Relaxed structures from a DFT study of CH3C(O)CHCCHC adsorbed on Ir(111)

They can include metastable forms and reference structures, such as a clean host or a free molecule. Learned potentials proposed many of the starting structures, and made any amorphous part.

A slab (C6H5Ir96O), relaxed in rev-vdW-DF2 with the first 64 atoms held:
108
Lattice="10.9144 0 0 -5.4572 9.4522 0 0 0 30" pbc="T T F"
Ir 1.364 0.788 6
Ir 4.093 0.788 6
Ir 6.822 0.788 6
Ir 9.55 0.788 6
Ir 0 3.151 6
Ir 2.729 3.151 6
Ir 5.457 3.151 6
Ir 8.186 3.151 6
Ir -1.364 5.514 6
Ir 1.364 5.514 6
Ir 4.093 5.514 6
Ir 6.822 5.514 6
Ir -2.729 7.877 6
Ir 0 7.877 6
Ir 2.729 7.877 6
Ir 5.457 7.877 6
Ir 0 0 8.228
Ir 2.729 0 8.228
Ir 5.457 0 8.228
Ir 8.186 0 8.228
Ir -1.364 2.363 8.228
Ir 1.364 2.363 8.228
Ir 4.093 2.363 8.228
Ir 6.822 2.363 8.228
Ir -2.729 4.726 8.228
Ir 0 4.726 8.228
Ir 2.729 4.726 8.228
Ir 5.457 4.726 8.228
Ir -4.093 7.089 8.228
Ir -1.364 7.089 8.228
Ir 1.364 7.089 8.228
Ir 4.093 7.089 8.228
Ir 0 1.575 10.456
Ir 2.729 1.575 10.456
Ir 5.457 1.575 10.456
Ir 8.186 1.575 10.456
Ir -1.364 3.938 10.456
Ir 1.364 3.938 10.456
Ir 4.093 3.938 10.456
Ir 6.822 3.938 10.456
Ir -2.729 6.301 10.456
Ir 0 6.301 10.456
Ir 2.729 6.301 10.456
Ir 5.457 6.301 10.456
Ir -4.093 8.665 10.456
Ir -1.364 8.665 10.456
Ir 1.364 8.665 10.456
Ir 4.093 8.665 10.456
Ir 1.364 0.788 12.684
Ir 4.093 0.788 12.684
Ir 6.822 0.788 12.684
Ir 9.55 0.788 12.684
Ir 0 3.151 12.684
Ir 2.729 3.151 12.684
Ir 5.457 3.151 12.684
Ir 8.186 3.151 12.684
Ir -1.364 5.514 12.684
Ir 1.364 5.514 12.684
Ir 4.093 5.514 12.684
Ir 6.822 5.514 12.684
Ir -2.729 7.877 12.684
Ir 0 7.877 12.684
Ir 2.729 7.877 12.684
Ir 5.457 7.877 12.684
Ir 5.455 0.006 14.906
Ir 1.377 2.354 14.909
Ir 4.1 2.368 14.907
Ir 6.806 2.362 14.919
Ir 9.546 2.353 14.899
Ir 0.001 4.72 14.893
Ir 2.745 4.718 14.907
Ir 5.456 4.719 14.923
Ir 8.162 4.712 14.924
Ir -4.079 7.096 14.914
Ir -1.368 7.08 14.874
Ir 1.372 7.084 14.895
Ir 4.104 7.089 14.888
Ir -5.432 9.449 14.908
Ir -2.722 9.449 14.88
Ir 2.733 9.449 14.899
Ir 8.196 1.549 17.082
Ir -0.031 1.59 17.076
Ir 2.677 1.643 17.117
Ir -1.341 3.928 17.076
Ir 6.848 3.921 17.14
Ir 1.348 3.961 17.067
Ir -2.707 6.26 17.069
Ir 0.013 6.279 17.081
Ir 2.745 6.311 17.076
Ir 5.47 6.341 17.073
Ir -1.254 8.576 17.119
Ir 1.404 8.635 17.085
Ir 4.123 8.658 17.084
Ir 5.503 1.511 17.18
Ir 4.089 4 17.172
Ir -4.092 8.643 17.23
C -2.569 9.384 18.352
C 4.28 1.932 18.754
C 3.171 1.089 19.175
C 4.302 3.341 19.238
O 6.648 3.951 19.239
C 5.526 3.912 19.81
H 3.428 3.594 19.857
H 2.508 1.399 19.991
H 4.756 5.416 21.088
C 5.436 4.549 21.162
H 6.422 4.891 21.494
H 4.996 3.857 21.895

A slab (C6H5Ir96O), relaxed in rev-vdW-DF2 with the first 64 atoms held:
108
Lattice="10.9144 0 0 -5.4572 9.4522 0 0 0 30" pbc="T T F"
Ir 1.364 0.788 6
Ir 4.093 0.788 6
Ir 6.822 0.788 6
Ir 9.55 0.788 6
Ir 0 3.151 6
Ir 2.729 3.151 6
Ir 5.457 3.151 6
Ir 8.186 3.151 6
Ir -1.364 5.514 6
Ir 1.364 5.514 6
Ir 4.093 5.514 6
Ir 6.822 5.514 6
Ir -2.729 7.877 6
Ir 0 7.877 6
Ir 2.729 7.877 6
Ir 5.457 7.877 6
Ir 0 0 8.228
Ir 2.729 0 8.228
Ir 5.457 0 8.228
Ir 8.186 0 8.228
Ir -1.364 2.363 8.228
Ir 1.364 2.363 8.228
Ir 4.093 2.363 8.228
Ir 6.822 2.363 8.228
Ir -2.729 4.726 8.228
Ir 0 4.726 8.228
Ir 2.729 4.726 8.228
Ir 5.457 4.726 8.228
Ir -4.093 7.089 8.228
Ir -1.364 7.089 8.228
Ir 1.364 7.089 8.228
Ir 4.093 7.089 8.228
Ir 0 1.575 10.456
Ir 2.729 1.575 10.456
Ir 5.457 1.575 10.456
Ir 8.186 1.575 10.456
Ir -1.364 3.938 10.456
Ir 1.364 3.938 10.456
Ir 4.093 3.938 10.456
Ir 6.822 3.938 10.456
Ir -2.729 6.301 10.456
Ir 0 6.301 10.456
Ir 2.729 6.301 10.456
Ir 5.457 6.301 10.456
Ir -4.093 8.665 10.456
Ir -1.364 8.665 10.456
Ir 1.364 8.665 10.456
Ir 4.093 8.665 10.456
Ir 1.364 0.788 12.684
Ir 4.093 0.788 12.684
Ir 6.822 0.788 12.684
Ir 9.55 0.788 12.684
Ir 0 3.151 12.684
Ir 2.729 3.151 12.684
Ir 5.457 3.151 12.684
Ir 8.186 3.151 12.684
Ir -1.364 5.514 12.684
Ir 1.364 5.514 12.684
Ir 4.093 5.514 12.684
Ir 6.822 5.514 12.684
Ir -2.729 7.877 12.684
Ir 0 7.877 12.684
Ir 2.729 7.877 12.684
Ir 5.457 7.877 12.684
Ir 5.463 0.006 14.907
Ir -1.358 2.366 14.875
Ir 1.365 2.369 14.892
Ir 4.094 2.374 14.909
Ir 6.834 2.36 14.889
Ir -0.003 4.73 14.899
Ir 2.741 4.726 14.918
Ir 5.466 4.71 14.931
Ir 8.176 4.711 14.906
Ir -1.367 7.084 14.898
Ir 1.369 7.105 14.905
Ir 4.101 7.073 14.924
Ir 6.81 7.069 14.916
Ir 2.728 9.449 14.9
Ir 5.457 9.445 14.894
Ir -2.723 9.451 14.892
Ir 8.277 1.535 17.137
Ir -0.003 1.573 17.075
Ir 2.68 1.554 17.069
Ir 5.354 1.551 17.125
Ir -1.36 3.921 17.073
Ir 1.342 3.933 17.079
Ir -2.709 6.269 17.072
Ir 0.001 6.315 17.078
Ir 2.688 6.32 17.078
Ir 5.47 6.282 17.148
Ir -1.405 8.627 17.077
Ir 4.149 8.636 17.081
Ir -4.081 8.66 17.072
Ir 6.87 3.903 17.183
Ir 4.021 3.951 17.171
Ir 1.381 8.641 17.251
C 6.921 0.87 18.41
C 5.864 3.09 18.761
C 6.022 1.698 19.18
O 5.345 6.149 19.242
C 4.666 3.825 19.252
C 4.812 5.166 19.823
H 4.004 3.203 19.874
H 5.404 1.287 19.987
H 3.153 5.276 21.135
C 4.246 5.416 21.188
H 4.465 6.437 21.515
H 4.631 4.683 21.912

A slab (C6H5Ir96O), relaxed in rev-vdW-DF2 with the first 64 atoms held:
108
Lattice="10.9144 0 0 -5.4572 9.4522 0 0 0 30" pbc="T T F"
Ir 1.364 0.788 6
Ir 4.093 0.788 6
Ir 6.822 0.788 6
Ir 9.55 0.788 6
Ir 0 3.151 6
Ir 2.729 3.151 6
Ir 5.457 3.151 6
Ir 8.186 3.151 6
Ir -1.364 5.514 6
Ir 1.364 5.514 6
Ir 4.093 5.514 6
Ir 6.822 5.514 6
Ir -2.729 7.877 6
Ir 0 7.877 6
Ir 2.729 7.877 6
Ir 5.457 7.877 6
Ir 0 0 8.228
Ir 2.729 0 8.228
Ir 5.457 0 8.228
Ir 8.186 0 8.228
Ir -1.364 2.363 8.228
Ir 1.364 2.363 8.228
Ir 4.093 2.363 8.228
Ir 6.822 2.363 8.228
Ir -2.729 4.726 8.228
Ir 0 4.726 8.228
Ir 2.729 4.726 8.228
Ir 5.457 4.726 8.228
Ir -4.093 7.089 8.228
Ir -1.364 7.089 8.228
Ir 1.364 7.089 8.228
Ir 4.093 7.089 8.228
Ir 0 1.575 10.456
Ir 2.729 1.575 10.456
Ir 5.457 1.575 10.456
Ir 8.186 1.575 10.456
Ir -1.364 3.938 10.456
Ir 1.364 3.938 10.456
Ir 4.093 3.938 10.456
Ir 6.822 3.938 10.456
Ir -2.729 6.301 10.456
Ir 0 6.301 10.456
Ir 2.729 6.301 10.456
Ir 5.457 6.301 10.456
Ir -4.093 8.665 10.456
Ir -1.364 8.665 10.456
Ir 1.364 8.665 10.456
Ir 4.093 8.665 10.456
Ir 1.364 0.788 12.684
Ir 4.093 0.788 12.684
Ir 6.822 0.788 12.684
Ir 9.55 0.788 12.684
Ir 0 3.151 12.684
Ir 2.729 3.151 12.684
Ir 5.457 3.151 12.684
Ir 8.186 3.151 12.684
Ir -1.364 5.514 12.684
Ir 1.364 5.514 12.684
Ir 4.093 5.514 12.684
Ir 6.822 5.514 12.684
Ir -2.729 7.877 12.684
Ir 0 7.877 12.684
Ir 2.729 7.877 12.684
Ir 5.457 7.877 12.684
Ir 5.457 0.009 14.904
Ir 1.367 2.358 14.904
Ir 4.1 2.357 14.908
Ir 6.81 2.361 14.929
Ir 9.547 2.355 14.9
Ir -0.007 4.723 14.892
Ir 2.739 4.724 14.895
Ir 5.471 4.718 14.927
Ir 8.165 4.711 14.924
Ir -4.076 7.099 14.913
Ir -1.37 7.079 14.876
Ir 1.368 7.09 14.89
Ir 4.106 7.092 14.894
Ir -5.432 9.45 14.909
Ir -2.721 9.45 14.881
Ir 2.731 9.451 14.9
Ir 8.203 1.543 17.08
Ir -0.03 1.593 17.077
Ir 2.693 1.655 17.104
Ir -1.341 3.929 17.074
Ir 1.359 3.961 17.07
Ir 4.073 3.986 17.075
Ir -2.709 6.263 17.07
Ir 0.015 6.28 17.082
Ir 2.744 6.308 17.077
Ir 5.472 6.335 17.082
Ir -1.251 8.579 17.11
Ir 1.402 8.645 17.082
Ir 4.127 8.657 17.086
Ir 5.469 1.55 17.214
Ir 6.811 3.912 17.161
Ir -4.077 8.655 17.232
C -2.545 9.433 18.332
C 4.582 1.757 19.024
C 3.258 1.116 19.157
O 6.863 3.903 19.218
H 2.595 1.431 19.973
C 5.018 2.566 20.077
C 6.103 3.468 20.156
H 4.46 2.467 21.014
C 6.442 4.074 21.494
H 6.16 5.139 21.487
H 7.529 4.029 21.65
H 5.927 3.572 22.321

A slab (C6H5Ir96O), relaxed in rev-vdW-DF2 with the first 64 atoms held:
108
Lattice="10.9144 0 0 -5.4572 9.4522 0 0 0 30" pbc="T T F"
Ir 1.364 0.788 6
Ir 4.093 0.788 6
Ir 6.822 0.788 6
Ir 9.55 0.788 6
Ir 0 3.151 6
Ir 2.729 3.151 6
Ir 5.457 3.151 6
Ir 8.186 3.151 6
Ir -1.364 5.514 6
Ir 1.364 5.514 6
Ir 4.093 5.514 6
Ir 6.822 5.514 6
Ir -2.729 7.877 6
Ir 0 7.877 6
Ir 2.729 7.877 6
Ir 5.457 7.877 6
Ir 0 0 8.228
Ir 2.729 0 8.228
Ir 5.457 0 8.228
Ir 8.186 0 8.228
Ir -1.364 2.363 8.228
Ir 1.364 2.363 8.228
Ir 4.093 2.363 8.228
Ir 6.822 2.363 8.228
Ir -2.729 4.726 8.228
Ir 0 4.726 8.228
Ir 2.729 4.726 8.228
Ir 5.457 4.726 8.228
Ir -4.093 7.089 8.228
Ir -1.364 7.089 8.228
Ir 1.364 7.089 8.228
Ir 4.093 7.089 8.228
Ir 0 1.575 10.456
Ir 2.729 1.575 10.456
Ir 5.457 1.575 10.456
Ir 8.186 1.575 10.456
Ir -1.364 3.938 10.456
Ir 1.364 3.938 10.456
Ir 4.093 3.938 10.456
Ir 6.822 3.938 10.456
Ir -2.729 6.301 10.456
Ir 0 6.301 10.456
Ir 2.729 6.301 10.456
Ir 5.457 6.301 10.456
Ir -4.093 8.665 10.456
Ir -1.364 8.665 10.456
Ir 1.364 8.665 10.456
Ir 4.093 8.665 10.456
Ir 1.364 0.788 12.684
Ir 4.093 0.788 12.684
Ir 6.822 0.788 12.684
Ir 9.55 0.788 12.684
Ir 0 3.151 12.684
Ir 2.729 3.151 12.684
Ir 5.457 3.151 12.684
Ir 8.186 3.151 12.684
Ir -1.364 5.514 12.684
Ir 1.364 5.514 12.684
Ir 4.093 5.514 12.684
Ir 6.822 5.514 12.684
Ir -2.729 7.877 12.684
Ir 0 7.877 12.684
Ir 2.729 7.877 12.684
Ir 5.457 7.877 12.684
Ir 0 0.009 14.876
Ir 4.087 2.342 14.912
Ir -1.362 2.368 14.891
Ir 1.367 2.35 14.901
Ir 6.818 2.373 14.897
Ir 0.005 4.736 14.915
Ir 2.732 4.714 14.882
Ir 5.464 4.729 14.898
Ir -2.72 4.75 14.911
Ir -4.068 7.094 14.919
Ir -1.351 7.082 14.899
Ir 1.367 7.081 14.907
Ir 4.097 7.089 14.898
Ir 0.007 9.436 14.929
Ir 2.706 9.436 14.937
Ir -2.732 9.45 14.872
Ir -0.046 1.595 17.071
Ir 5.502 1.613 17.076
Ir 8.19 1.589 17.08
Ir -1.363 3.914 17.073
Ir 1.395 3.906 17.079
Ir 4.105 3.921 17.081
Ir 6.841 3.96 17.084
Ir 2.786 6.268 17.059
Ir 5.462 6.291 17.09
Ir -4.193 8.638 17.118
Ir -1.296 8.685 17.1
Ir 4.103 8.658 17.079
Ir 2.723 1.618 17.207
Ir 0.074 6.213 17.161
Ir -2.731 6.303 17.232
Ir 1.391 8.669 17.154
C -2.859 9.417 18.352
C -1.735 7.291 18.768
C -0.535 6.553 19.223
O 1.133 8.333 19.238
C -1.974 8.652 19.19
C 0.746 7.144 19.567
H -0.736 5.603 19.729
H -1.36 9.119 19.968
H 2.714 6.511 20.145
H 1.426 5.302 20.489
C 1.672 6.371 20.463
H 1.575 6.783 21.483

A slab (C6H5Ir96O), relaxed in rev-vdW-DF2 with the first 64 atoms held:
108
Lattice="10.9144 0 0 -5.4572 9.4522 0 0 0 30" pbc="T T F"
Ir 1.364 0.788 6
Ir 4.093 0.788 6
Ir 6.822 0.788 6
Ir 9.55 0.788 6
Ir 0 3.151 6
Ir 2.729 3.151 6
Ir 5.457 3.151 6
Ir 8.186 3.151 6
Ir -1.364 5.514 6
Ir 1.364 5.514 6
Ir 4.093 5.514 6
Ir 6.822 5.514 6
Ir -2.729 7.877 6
Ir 0 7.877 6
Ir 2.729 7.877 6
Ir 5.457 7.877 6
Ir 0 0 8.228
Ir 2.729 0 8.228
Ir 5.457 0 8.228
Ir 8.186 0 8.228
Ir -1.364 2.363 8.228
Ir 1.364 2.363 8.228
Ir 4.093 2.363 8.228
Ir 6.822 2.363 8.228
Ir -2.729 4.726 8.228
Ir 0 4.726 8.228
Ir 2.729 4.726 8.228
Ir 5.457 4.726 8.228
Ir -4.093 7.089 8.228
Ir -1.364 7.089 8.228
Ir 1.364 7.089 8.228
Ir 4.093 7.089 8.228
Ir 0 1.575 10.456
Ir 2.729 1.575 10.456
Ir 5.457 1.575 10.456
Ir 8.186 1.575 10.456
Ir -1.364 3.938 10.456
Ir 1.364 3.938 10.456
Ir 4.093 3.938 10.456
Ir 6.822 3.938 10.456
Ir -2.729 6.301 10.456
Ir 0 6.301 10.456
Ir 2.729 6.301 10.456
Ir 5.457 6.301 10.456
Ir -4.093 8.665 10.456
Ir -1.364 8.665 10.456
Ir 1.364 8.665 10.456
Ir 4.093 8.665 10.456
Ir 1.364 0.788 12.684
Ir 4.093 0.788 12.684
Ir 6.822 0.788 12.684
Ir 9.55 0.788 12.684
Ir 0 3.151 12.684
Ir 2.729 3.151 12.684
Ir 5.457 3.151 12.684
Ir 8.186 3.151 12.684
Ir -1.364 5.514 12.684
Ir 1.364 5.514 12.684
Ir 4.093 5.514 12.684
Ir 6.822 5.514 12.684
Ir -2.729 7.877 12.684
Ir 0 7.877 12.684
Ir 2.729 7.877 12.684
Ir 5.457 7.877 12.684
Ir 0.005 0.007 14.894
Ir 2.739 0.031 14.94
Ir 6.821 2.348 14.896
Ir 1.374 2.375 14.924
Ir 4.085 2.356 14.927
Ir 9.55 2.361 14.898
Ir -2.721 4.724 14.889
Ir 0.01 4.724 14.906
Ir 2.728 4.725 14.892
Ir 5.463 4.72 14.887
Ir -4.079 7.099 14.894
Ir -1.352 7.087 14.913
Ir 1.369 7.084 14.883
Ir 4.101 7.098 14.874
Ir 0.009 9.434 14.915
Ir 2.721 9.428 14.915
Ir 8.178 1.545 17.083
Ir -0.026 1.568 17.072
Ir 5.49 1.55 17.089
Ir -1.399 3.907 17.073
Ir 4.157 3.941 17.067
Ir 6.835 3.923 17.075
Ir -2.74 6.291 17.075
Ir -0.073 6.267 17.135
Ir 2.864 6.262 17.097
Ir 5.493 6.303 17.083
Ir -4.087 8.656 17.078
Ir -1.382 8.669 17.085
Ir 4.146 8.676 17.075
Ir 2.709 1.608 17.179
Ir 1.369 3.953 17.165
Ir 1.376 8.652 17.244
C 1.476 6.945 18.345
C 1.326 4.566 19.063
C 0.801 5.963 19.164
O 2.633 1.743 19.263
H 0.18 6.254 20.02
C 2.242 2.504 20.212
C 1.653 3.804 20.166
H 1.488 4.253 21.151
H 2.06 0.898 21.613
C 2.507 1.902 21.571
H 3.593 1.777 21.704
H 2.111 2.517 22.386
